Relaxed surfaces of Sr5V3O13 (P63/m)

Miller indices refer to the conventional cell with roughly a = 10.2 Å, c = 7.5 Å. A slab's termination, or an adsorbate's site, needn't be the most stable one. Unless it was free, the lattice is the bulk crystal's, which may come from another functional.

A (0001) slab (26 O, 10 Sr and 6 V atoms), relaxed in RPBE with the first 8 atoms held:
42
Lattice="10.4249 0 0 -5.2125 9.0283 0 0 0 22.9349" pbc="T T F"
O 7.316 0.783 10.964
O 2.232 2.301 10.964
O 6.089 5.945 10.964
Sr 5.212 3.009 11.48
Sr 0 6.019 11.455
O -0.877 3.084 11.97
O 2.98 6.727 11.97
O -2.104 8.246 11.97
Sr 5.212 3.009 8.006
O 7.281 1.064 8.208
O 2.493 2.191 8.208
O 5.863 5.774 8.208
V 6.486 0.296 9.528
V 2.226 3.263 9.528
O 0.738 4.107 9.485
V 6.926 5.469 9.528
O -2.024 6.335 9.485
O 1.286 7.614 9.485
O 0 0 9.598
O 4.903 1.098 9.609
O 7.023 3.697 9.609
O 3.712 4.233 9.609
Sr -1.292 2.287 9.678
Sr 3.878 6.766 9.678
Sr -2.586 9.004 9.678
O 0 0 13.337
Sr 7.799 0.024 13.256
Sr 1.334 2.262 13.256
O 1.5 4.795 13.326
O -1.81 5.332 13.326
Sr 6.505 6.742 13.256
O 0.31 7.93 13.326
O 3.926 1.414 13.45
O 7.237 2.693 13.45
V -1.713 3.559 13.407
O 4.474 4.921 13.45
V 2.987 5.765 13.407
V -1.274 8.732 13.407
O -0.651 3.255 14.727
O 2.719 6.837 14.727
O -2.068 7.965 14.727
Sr 0 6.019 14.929

A (0001) slab (26 O, 10 Sr and 6 V atoms), relaxed in RPBE with the first 22 atoms held:
42
Lattice="10.4249 0 0 -5.2125 9.0283 0 0 0 22.9349" pbc="T T F"
Sr 5.212 3.009 6.756
O 7.281 1.064 6.958
O 2.493 2.191 6.958
O 5.863 5.774 6.958
O 0.738 4.107 8.235
O -2.024 6.335 8.235
O 1.286 7.614 8.235
O 0 0 8.348
V 6.486 0.296 8.278
V 2.226 3.263 8.278
V 6.926 5.469 8.278
O 4.903 1.098 8.359
Sr -1.292 2.287 8.428
O 7.023 3.697 8.359
O 3.712 4.233 8.359
Sr 3.878 6.766 8.428
Sr -2.586 9.004 8.428
O 7.316 0.783 9.714
O 2.232 2.301 9.714
O 6.089 5.945 9.714
Sr 5.212 3.009 10.23
Sr 0 6.019 10.205
O -0.751 2.96 10.781
O 3.025 6.898 10.781
O -2.274 8.199 10.781
Sr 7.789 0.062 12.029
Sr 1.372 2.252 12.029
O 1.514 4.834 11.969
O -1.783 5.3 11.969
Sr 6.477 6.714 12.029
O 0.269 7.923 11.969
V -1.652 3.544 12.146
V 2.969 5.826 12.146
V -1.318 8.687 12.146
O 0 0 12.235
O 3.903 1.372 12.2
O 7.285 2.694 12.2
O 4.449 4.962 12.2
O -0.62 3.349 13.512
O 2.622 6.817 13.512
O -2.002 7.891 13.512
Sr 0 6.019 13.66

A (0001) slab with H added as an adsorbate (1 H, 26 O, 10 Sr and 6 V atoms, net moment 1 μB), relaxed in RPBE with the first 22 atoms held:
43
Lattice="10.4249 0 0 -5.2125 9.0283 0 0 0 22.9349" pbc="T T F"
Sr 5.212 3.009 6.756
O 7.281 1.064 6.958
O 2.493 2.191 6.958
O 5.863 5.774 6.958
O 0.738 4.107 8.235
O -2.024 6.335 8.235
O 1.286 7.614 8.235
O 0 0 8.348
V 6.486 0.296 8.278
V 2.226 3.263 8.278
V 6.926 5.469 8.278
O 4.903 1.098 8.359
Sr -1.292 2.287 8.428
O 7.023 3.697 8.359
O 3.712 4.233 8.359
Sr 3.878 6.766 8.428
Sr -2.586 9.004 8.428
O 7.316 0.783 9.714
O 2.232 2.301 9.714
O 6.089 5.945 9.714
Sr 5.212 3.009 10.23
Sr 0 6.019 10.205
O -0.765 2.91 10.8
O 3.065 6.908 10.795
O -2.306 8.232 10.798
O 1.522 4.828 11.939
O -1.788 5.293 11.939
O 0.268 7.928 11.94
Sr 7.819 0.058 12.023
Sr 1.355 2.224 12.023
Sr 6.466 6.739 12.024
V 2.972 5.82 12.148
O 3.904 1.375 12.223
O 7.283 2.69 12.229
V -1.657 3.541 12.152
O 4.454 4.963 12.22
V -1.314 8.691 12.15
O -5.211 9.026 12.535
O -0.621 3.378 13.52
O 2.598 6.798 13.516
O -1.975 7.877 13.518
H -5.212 9.026 13.507
Sr 0.002 6.017 13.648

A (0001) slab with H added as an adsorbate (1 H, 26 O, 10 Sr and 6 V atoms, net moment 1 μB), relaxed in RPBE with the first 22 atoms held:
43
Lattice="10.4249 0 0 -5.2125 9.0283 0 0 0 22.9349" pbc="T T F"
Sr 5.212 3.009 6.756
O 7.281 1.064 6.958
O 2.493 2.191 6.958
O 5.863 5.774 6.958
O 0.738 4.107 8.235
O -2.024 6.335 8.235
O 1.286 7.614 8.235
O 0 0 8.348
V 6.486 0.296 8.278
V 2.226 3.263 8.278
V 6.926 5.469 8.278
O 4.903 1.098 8.359
Sr -1.292 2.287 8.428
O 7.023 3.697 8.359
O 3.712 4.233 8.359
Sr 3.878 6.766 8.428
Sr -2.586 9.004 8.428
O 7.316 0.783 9.714
O 2.232 2.301 9.714
O 6.089 5.945 9.714
Sr 5.212 3.009 10.23
Sr 0 6.019 10.205
O -0.748 3.031 10.756
O 2.959 6.865 10.756
O -2.214 8.161 10.756
H 10.422 0 10.906
O 10.423 -0.001 11.88
Sr 7.794 0.052 12.034
Sr 1.359 2.252 12.033
O 1.506 4.827 12.021
O -1.785 5.31 12.021
Sr 6.482 6.725 12.033
O 0.277 7.92 12.022
V -1.655 3.549 12.141
V 2.966 5.821 12.141
V -1.313 8.688 12.142
O 3.899 1.374 12.17
O 7.285 2.69 12.17
O 4.452 4.964 12.168
O -0.627 3.296 13.5
O 2.671 6.838 13.5
O -2.046 7.924 13.5
Sr -0.001 6.019 13.67

A (11-21) slab (78 O, 30 Sr and 18 V atoms), relaxed in r2SCAN with the first 50 atoms held:
126
Lattice="12.5133 0 0 0.353 12.5083 0 0 0 28.0355" pbc="T T F"
O 6.878 1.003 11.832
Sr 4.4 0.223 11.928
Sr 0.359 4.404 11.94
Sr 5.674 8.632 11.879
Sr 8.955 11.704 11.868
O 10.394 3.624 12.035
Sr 8.671 5.432 12
Sr 11.952 8.503 11.989
O 2.868 11.044 12.366
O 10.328 0.909 12.474
O 5.132 6.132 12.599
O 4.396 2.702 12.71
O 6.705 10.695 12.86
Sr 0.329 0.202 12.965
O 9.914 9.639 12.976
V 10.413 2.417 13.256
O 12.534 6.3 13.638
O 1.2 9.155 13.649
O 3.916 8.716 13.651
V 2.709 9.938 13.67
O 2.098 4.017 13.788
O 2.42 1.21 13.91
Sr 6.616 2.377 14.024
O 11.942 2.477 14
V 3.208 2.716 13.951
O 9.738 6.433 14.035
Sr 2.55 6.534 14.012
V 5.957 6.194 14.085
O 6.745 7.701 14.125
O 7.067 4.894 14.248
O 5.25 0.194 14.385
O 9.145 2.611 14.398
V 6.809 11.481 14.365
O 8.319 12.264 14.386
V 11.266 6.494 14.779
Sr 8.837 8.709 15.071
O 12.118 11.78 15.06
O 2.813 10.724 15.175
O 4.77 6.209 15.325
O 4.034 2.778 15.436
O 11.351 8.002 15.561
O 6.651 10.375 15.67
Sr 9.727 0.408 16.047
Sr 0.495 3.479 16.036
O 11.285 5.286 16
Sr 8.807 4.506 16.096
Sr 4.766 8.688 16.108
Sr 3.492 0.279 16.157
O 2.287 7.908 16.203
Sr 0.564 9.715 16.168
O 10.595 7.064 7.859
O 4.627 9.833 7.878
Sr 4.629 7.306 8.119
Sr 12.649 8.254 8.229
O 7.373 10.726 8.361
Sr 7.548 4.377 8.616
O 2.187 6.851 8.642
O 0.414 10.731 8.599
O 0.429 1.819 8.68
O 10.202 4.339 8.701
O 5.524 5.351 8.785
Sr 8.787 8.757 8.8
V 5.917 10.118 8.953
V 10.371 5.954 9.159
O 8.159 2.067 9.437
O 6.465 8.523 9.453
O 8.778 6.376 9.743
O 10.928 9.328 9.75
O 10.529 12.082 9.666
Sr 10.683 2.009 9.755
O 5.397 2.157 9.845
Sr 2.696 10.724 9.832
V 11.714 10.886 9.8
V 1.395 1.932 10.037
O 2.136 3.456 10.237
O 2.423 0.565 10.343
V 2.342 7.33 10.282
O 11.499 6.226 10.413
O 3.842 8.098 10.35
O 1.202 8.6 10.392
O 5.243 10.85 10.357
V 6.889 2.18 10.572
Sr 4.394 4.356 10.716
O 7.045 3.802 11.204
O 0.176 1.97 11.285
O 12.384 10.966 11.364
O 2.18 6.152 11.498
O 9.228 9.037 11.971
O 12.804 12.382 16.064
O 6.985 2.759 16.538
O 9.647 10.453 16.673
O 2.121 5.109 16.831
O 8.99 6.94 16.751
Sr 4.772 4.555 17.32
V 2.276 6.731 17.463
O 7.963 0.311 17.643
O 10.178 2.685 17.624
O 5.324 0.813 17.685
O 6.743 8.346 17.693
O 4.276 10.569 17.679
V 6.823 1.581 17.753
O 7.029 5.454 17.798
V 7.77 6.979 17.999
O 3.768 6.754 18.191
V 10.318 10.533 18.236
Sr 6.823 10.696 18.203
O 0.388 2.536 18.292
Sr 10.996 6.901 18.28
O 11.104 12.091 18.286
O 11.502 9.338 18.371
O 2.7 0.387 18.581
O 1.006 6.844 18.599
V 11.308 2.958 18.877
V 3.601 11.302 19.083
Sr 0.379 0.154 19.235
O 3.642 3.56 19.25
O 11.477 4.572 19.335
O 6.978 2.061 19.394
Sr 1.619 4.534 19.42
O 8.737 7.09 19.356
O 9.104 10.689 19.438
O 2.145 10.693 19.674
Sr 9.03 0.658 19.806
Sr 4.536 1.605 19.916
O 11.085 1.847 20.177
O 4.89 11.587 20.158

A (0001) slab (52 O, 20 Sr and 12 V atoms, net moment 0.5 μB), relaxed in r2SCAN:
84
Lattice="10.0719 0 0 -5.036 8.7225 0 0 0 30.2722" pbc="T T F"
Sr 0 5.815 8.129
O -0.601 3.269 8.289
O 2.506 6.568 8.289
O -1.905 7.608 8.289
O 0 0 9.487
O 3.738 1.393 9.54
O 6.997 2.541 9.54
O 4.373 4.789 9.54
V -1.625 3.439 9.637
V 2.87 5.596 9.637
V -1.245 8.41 9.637
Sr 7.622 0.066 9.693
Sr 1.282 2.089 9.693
Sr 6.204 6.567 9.693
O 1.469 4.596 9.815
O -1.79 5.152 9.815
O 0.321 7.696 9.815
O -0.733 2.901 10.984
Sr 5.036 2.908 11.048
O 2.89 6.638 10.984
O -2.158 7.907 10.984
Sr 0 5.815 11.607
O 7.432 0.582 12.109
O 1.824 1.995 12.109
O 5.852 6.146 12.109
O 4.754 1.109 12.93
O 6.735 3.563 12.93
O 3.619 4.051 12.93
V 6.218 0.274 13.265
Sr -1.173 2.241 13.34
V 2.164 3.201 13.265
V 6.726 5.248 13.265
Sr 3.681 6.586 13.34
Sr -2.508 8.618 13.34
O 0.825 4.253 13.396
O -1.765 5.882 13.396
O 0.94 7.31 13.396
O 0 0 14.429
O 6.84 0.946 14.704
O 2.435 2.326 14.704
O 5.832 5.451 14.704
Sr 5.036 2.908 14.968
Sr 0 5.815 15.306
O -0.797 3.272 15.57
O 2.6 6.397 15.57
O -1.804 7.776 15.57
O 0 0 15.846
Sr 7.544 0.105 16.934
O 4.096 1.412 16.877
Sr 1.355 2.136 16.934
O 6.801 2.841 16.877
O 4.211 4.469 16.877
Sr 6.209 6.481 16.934
V -1.69 3.475 17.009
V 2.871 5.522 17.009
V -1.182 8.448 17.009
O 1.417 4.671 17.343
O -1.699 5.16 17.343
O 0.282 7.614 17.343
O -0.816 2.577 18.164
O 3.212 6.728 18.164
O -2.396 8.141 18.164
Sr 5.036 2.908 18.667
Sr 0 5.815 19.225
O 7.194 0.816 19.289
O 2.146 2.085 19.289
O 5.768 5.822 19.289
O 4.715 1.026 20.458
O 6.826 3.57 20.458
O 3.567 4.126 20.458
V 6.281 0.313 20.636
Sr -1.168 2.156 20.58
V 2.166 3.126 20.636
V 6.66 5.284 20.636
Sr 3.753 6.633 20.58
Sr -2.585 8.656 20.58
O 0.663 3.933 20.734
O -1.961 6.182 20.734
O 1.298 7.33 20.734
O 0 0 20.787
O 6.941 1.115 21.984
O 2.531 2.154 21.984
O 5.636 5.454 21.984
Sr 5.036 2.908 22.145

A (10-11) slab (52 O, 20 Sr and 12 V atoms), relaxed in r2SCAN with the first 38 atoms held:
84
Lattice="10.0719 0 0 5.036 11.4552 0 0 0 27.7232" pbc="T T F"
V 7.893 1.176 11.693
O 4.715 6.875 11.718
O 3.333 0.93 11.903
Sr 5.036 9.441 11.985
O 7.87 2.835 12.066
O 12.274 8.554 12.073
O 6.418 0.507 12.263
V 6.214 6.237 12.261
O 9.289 9.823 12.299
O 9.272 0.396 12.357
O 10.072 6.017 12.448
Sr 12.603 5.952 12.503
Sr 5.036 2.606 12.927
O 7.087 7.522 12.952
V 8.393 11.077 13.016
O 10.854 2.855 13.354
O 6.017 4.937 13.367
O 6.817 10.558 13.458
Sr 8.733 4.38 13.842
Sr 11.411 10.06 13.882
O 3.255 3.882 14.265
O 4.254 0.13 14.369
O 14.127 9.503 14.356
V 1.679 3.363 14.707
Sr 10.072 0.379 14.796
O 13.057 6.918 14.771
Sr 7.541 8.488 15.22
O 10.072 8.423 15.275
O 5.836 2.589 15.366
O 10.854 4.618 15.424
O 8.69 2.479 15.46
V 3.858 8.204 15.462
O 7.87 5.886 15.65
O 7.238 0.15 15.657
Sr 5.036 4.999 15.738
O 1.703 2.055 15.82
V 7.215 1.809 16.03
O 5.357 7.566 16.005
O 5.814 9.666 7.765
Sr 14.263 11.369 8.496
O 8.401 10.244 8.827
O 4.916 4.65 8.89
O 3.029 2.391 9.007
O 9.491 2.406 9.142
V 6.802 9.89 9.124
Sr 4.794 7.062 9.215
Sr 7.326 3.63 9.696
V 4.051 3.446 9.796
O 10.767 9.107 9.817
O 13.657 9.303 9.765
O 7.701 1.011 9.986
O 12.442 6.855 9.962
O 6.018 11.153 10.032
O 6.666 8.466 10.116
Sr 4.972 0.023 10.154
O 5.357 2.493 10.423
V 12.24 8.486 10.367
Sr 1.329 2.021 10.922
O 7.172 5.734 10.923
Sr 8.872 7.796 11.023
O 3.188 3.951 11.196
O 6.883 10.489 16.526
Sr 11.272 6.645 16.7
Sr 3.707 0.964 16.802
O 12.972 8.706 16.8
O 9.75 0.493 17.301
V 7.903 5.954 17.356
Sr 10.135 2.962 17.568
O 3.405 5.974 17.606
O 7.406 1.974 17.737
O 4.054 3.287 17.692
O 7.702 7.585 17.761
O 9.376 5.333 17.906
V 6.02 10.994 17.927
O 6.487 5.137 17.958
Sr 12.817 10.811 18.027
Sr 5.278 7.379 18.508
O 5.616 0.578 18.586
V 3.27 4.55 18.599
O 2.008 0.593 18.716
O 5.155 9.79 18.833
O 11.742 4.196 18.896
Sr 5.881 3.071 19.227
O 4.257 4.774 19.958

A (11-21) slab (78 O, 30 Sr and 18 V atoms), relaxed in r2SCAN with the first 66 atoms held:
126
Lattice="12.5133 0 0 0.353 12.5083 0 0 0 30.4226" pbc="T T F"
Sr 3.492 0.279 11.978
O 2.287 7.908 12.025
O 6.922 2.82 12.355
O 2.221 5.193 12.463
O 9.538 10.416 12.588
O 8.802 6.986 12.699
O 10.759 2.471 12.849
O 1.455 1.414 12.965
Sr 4.735 4.486 12.954
V 2.306 6.7 13.246
O 7.969 0.492 13.64
O 5.253 0.931 13.638
O 4.427 10.583 13.627
V 6.763 1.714 13.659
O 6.505 8.301 13.777
O 6.827 5.494 13.9
V 7.615 7 13.94
Sr 11.022 6.661 14.013
O 3.835 6.761 13.989
O 1.631 10.717 14.025
Sr 6.956 10.818 14.001
V 10.364 10.478 14.074
O 11.152 11.985 14.114
O 11.474 9.178 14.237
V 10.863 3.256 14.354
O 12.372 4.039 14.375
O 9.656 4.478 14.374
O 1.038 6.895 14.387
V 3.159 10.778 14.768
O 3.658 3.556 15.049
Sr 0.377 0.484 15.06
O 6.867 2.499 15.164
O 9.176 10.492 15.314
O 8.44 7.062 15.426
O 3.244 12.286 15.551
O 10.704 2.15 15.659
Sr 1.62 4.691 16.036
Sr 4.901 7.763 16.025
O 3.178 9.57 15.989
Sr 8.819 0.464 16.097
Sr 7.898 4.562 16.146
Sr 0.7 8.79 16.085
Sr 4.618 1.491 16.157
O 6.694 12.192 16.192
O 11.328 7.104 16.523
O 6.628 9.477 16.631
O 1.079 2.192 16.756
O 0.695 11.27 16.867
O 2.652 6.755 17.017
O 5.861 5.698 17.133
Sr 9.142 8.77 17.122
V 6.713 10.984 17.413
O 8.481 2.359 17.795
O 12.376 4.776 17.808
O 9.66 5.215 17.806
V 11.169 5.998 17.827
O 10.558 0.076 17.945
O 11.233 9.778 18.067
V 12.021 11.284 18.108
V 1.904 2.254 18.242
O 5.684 2.493 18.192
Sr 11.01 2.593 18.169
Sr 2.915 10.944 18.181
O 8.241 11.045 18.157
O 2.692 3.76 18.282
O 3.014 0.953 18.405
O 3.496 10.265 7.783
Sr 5.565 8.663 8.022
Sr 4.311 12.431 8.349
O 5.335 6.185 8.363
O 4.351 2.449 8.492
O 6.556 10.864 8.616
V 2.859 9.717 9.307
O 1.243 9.366 9.452
O 12.591 6.21 9.64
O 3.809 8.295 9.561
V 3.184 2.64 9.749
O 2.032 3.881 9.708
O 2.433 1.124 9.827
V 6.035 6.146 9.883
Sr 2.452 6.287 9.947
O 9.762 6.468 9.938
Sr 6.336 2.448 10
O 6.753 7.725 10.035
O 7.982 0.05 10.142
O 7.068 4.787 10.138
V 6.93 11.585 10.133
O 5.32 0.227 10.33
O 3.374 10.769 10.555
V 11.292 6.486 10.653
Sr 8.91 8.614 10.936
O 4.797 6.108 11.083
O 4.131 2.771 11.193
O 6.873 10.416 11.385
O 11.354 7.998 11.501
O 12.37 12.063 11.465
Sr 9.771 0.326 11.931
Sr 0.514 3.496 11.856
Sr 8.799 4.657 11.918
O 11.241 5.234 11.882
Sr 4.796 8.657 11.874
Sr 0.572 9.732 11.876
O 5.381 11.197 18.403
V 2.737 7.479 18.582
O 4.209 8.249 18.58
O 1.488 8.696 18.7
V 7.19 2.604 18.957
Sr 4.765 4.732 19.024
O 11.432 6.692 19.377
O 0.71 2.224 19.513
O 7.157 4.248 19.573
O 0.428 11.354 19.558
O 9.424 8.038 19.724
O 2.691 6.247 19.812
Sr 9.245 12.263 20.008
O 10.934 4.123 20.119
Sr 0.8 4.693 20.088
O 7.287 1.468 20.176
Sr 11.884 8.913 20.172
Sr 9.026 5.604 20.297
O 10.331 1.578 20.82
Sr 12.454 0.633 21.265
O 11.231 11.082 21.293
V 10.66 3.158 21.515
O 12.193 2.977 22.244
O 9.465 4.018 22.297

A (11-21) slab (130 O, 50 Sr and 30 V atoms), relaxed in r2SCAN with the first 67 atoms held:
210
Lattice="12.5133 0 0 0.353 12.5083 0 0 0 38.7583" pbc="T T F"
Sr 7.898 4.562 16.146
Sr 4.618 1.491 16.157
O 6.694 12.192 16.192
O 11.328 7.104 16.523
O 6.628 9.477 16.631
O 1.079 2.192 16.756
O 0.695 11.27 16.867
O 2.652 6.755 17.017
O 5.861 5.698 17.133
Sr 9.142 8.77 17.122
V 6.713 10.984 17.413
O 8.481 2.359 17.795
O 12.376 4.776 17.808
O 9.66 5.215 17.806
V 11.169 5.998 17.827
O 10.558 0.076 17.945
O 11.233 9.778 18.067
V 12.021 11.284 18.108
V 1.904 2.254 18.242
O 5.684 2.493 18.192
Sr 11.01 2.593 18.169
Sr 2.915 10.944 18.181
O 8.241 11.045 18.157
O 2.692 3.76 18.282
O 3.014 0.953 18.405
V 2.756 7.54 18.522
O 4.265 8.323 18.543
O 1.549 8.762 18.542
O 5.444 11.179 18.555
V 7.212 2.553 18.936
Sr 4.783 4.768 19.228
O 8.064 7.84 19.217
O 11.273 6.783 19.332
O 0.717 2.268 19.482
O 0.333 11.346 19.593
O 7.297 4.061 19.718
O 2.597 6.434 19.827
O 7.231 1.346 20.157
Sr 6.027 8.975 20.204
Sr 9.308 12.047 20.193
Sr 4.753 0.566 20.253
Sr 0.712 4.747 20.265
Sr 9.024 5.775 20.325
Sr 12.305 8.846 20.314
O 10.747 3.967 20.36
O 3.221 11.387 20.691
O 10.681 1.252 20.799
O 5.485 6.476 20.924
O 4.749 3.045 21.035
O 7.058 11.039 21.185
Sr 0.682 0.545 21.29
O 10.267 9.982 21.301
V 10.766 2.76 21.581
O 0.374 6.643 21.963
O 4.269 9.06 21.975
O 1.553 9.498 21.974
V 3.062 10.281 21.995
O 2.451 4.36 22.113
O 2.773 1.553 22.235
Sr 6.969 2.72 22.349
O 12.294 2.821 22.325
V 3.561 3.06 22.276
Sr 2.903 6.877 22.337
V 6.31 6.537 22.409
O 10.09 6.776 22.36
O 7.098 8.044 22.45
O 7.42 5.237 22.573
O 3.457 10.24 7.783
Sr 5.597 8.696 8.064
O 5.336 6.239 8.362
Sr 4.186 12.424 8.518
O 4.354 2.387 8.57
O 6.491 10.904 8.706
V 2.821 9.698 9.3
O 1.267 9.1 9.409
O 12.556 6.118 9.642
O 2.14 4.005 9.728
O 3.904 8.405 9.667
V 3.212 2.702 9.824
V 6.017 6.145 9.892
O 2.343 1.251 9.968
Sr 2.413 6.423 9.961
O 9.727 6.497 9.989
Sr 6.36 2.387 10.069
O 6.772 7.701 10.094
O 7.898 0.113 10.212
O 7.018 4.765 10.156
V 6.88 11.594 10.232
O 5.229 0.167 10.507
O 3.079 10.906 10.48
V 11.284 6.504 10.654
Sr 8.922 8.638 10.994
O 4.763 6.122 11.076
O 4.176 2.8 11.256
O 6.93 10.383 11.448
O 11.417 8.026 11.472
O 12.492 12.239 11.738
Sr 0.497 3.597 11.794
Sr 0.595 9.807 11.806
O 11.227 5.3 11.914
Sr 4.855 8.59 11.942
Sr 9.769 0.384 11.985
Sr 8.768 4.746 11.957
Sr 3.314 0.321 12.123
O 2.313 8.005 12.113
O 7.121 2.784 12.363
O 2.206 5.278 12.452
O 9.763 10.446 12.508
O 10.623 2.6 12.727
Sr 4.727 4.509 12.948
O 8.861 7.129 12.866
O 1.493 1.707 13.115
V 2.338 6.761 13.286
O 4.424 10.578 13.549
O 5.276 0.991 13.619
O 7.967 0.431 13.685
V 6.815 1.705 13.672
O 6.865 5.522 13.813
O 6.479 8.329 13.839
O 1.664 10.752 13.94
Sr 11.131 6.694 13.99
O 3.893 6.772 13.98
V 7.596 7.045 14.026
Sr 6.909 10.838 14.012
V 10.401 10.467 14.091
V 10.819 3.318 14.282
O 12.341 4.072 14.325
O 11.526 9.206 14.313
O 11.091 12.014 14.272
O 9.655 4.568 14.398
O 1.102 6.897 14.465
V 3.168 10.77 14.716
Sr 0.383 0.501 15.004
O 3.668 3.569 15.056
O 6.91 2.49 15.173
O 9.118 10.401 15.232
O 3.271 12.29 15.475
O 10.668 2.197 15.576
O 8.268 7.043 15.576
Sr 1.604 4.678 16.022
O 3.176 9.575 15.952
Sr 8.843 0.441 16.096
Sr 4.904 7.766 16.054
Sr 0.709 8.788 16.118
O 8.302 0.095 22.715
O 5.588 0.551 22.708
O 9.495 2.959 22.723
V 7.139 11.833 22.676
V 11.617 6.891 23.09
Sr 9.179 9.079 23.323
O 12.552 12.101 23.447
O 3.212 11.041 23.512
O 5.136 6.555 23.661
O 11.693 8.453 23.713
O 4.406 3.13 23.754
O 6.929 10.695 23.941
Sr 10.115 0.721 24.315
Sr 0.789 3.917 24.393
Sr 9.184 4.884 24.429
O 11.629 5.741 24.387
Sr 5.052 9.039 24.447
Sr 3.807 0.629 24.489
O 2.674 8.198 24.494
Sr 0.961 9.974 24.584
O 7.291 3.284 24.97
O 2.618 5.49 25.021
O 9.783 10.78 25.027
O 9.229 7.455 25.191
O 1.731 1.794 25.288
O 11.01 2.806 25.367
Sr 5.069 4.87 25.503
V 2.649 7.03 25.777
O 8.297 0.839 25.972
O 5.601 1.419 26.141
V 7.161 2.097 26.189
O 7.244 5.994 26.259
O 4.747 10.935 26.273
Sr 7.284 11.244 26.302
V 8.078 7.463 26.432
O 6.948 8.767 26.414
O 1.936 11.263 26.441
O 11.665 9.383 26.55
V 10.6 10.673 26.518
Sr 11.468 6.887 26.597
O 4.186 7.16 26.558
O 1.324 7.307 26.749
O 11.383 12.198 26.717
V 11.125 3.519 26.928
O 12.619 4.281 26.914
O 9.917 4.76 27.029
Sr 0.607 0.871 27.236
V 3.396 11.285 27.328
O 9.379 10.617 27.748
O 7.487 2.665 27.789
O 3.035 0.419 27.922
O 8.991 7.39 27.895
O 5.439 4.102 27.995
O 11.075 2.283 28.135
Sr 5.167 8.551 28.333
O 6.758 0.024 28.353
Sr 9.207 0.64 28.385
Sr 7.791 5.012 28.404
O 3.385 10.147 28.543
Sr 5.002 1.69 28.635
O 7.106 7.185 29.469
Sr 8.666 9.184 29.591
O 6.501 10.155 29.641
V 6.992 11.802 29.912
O 8.629 11.708 30.411
O 5.609 0.352 30.698
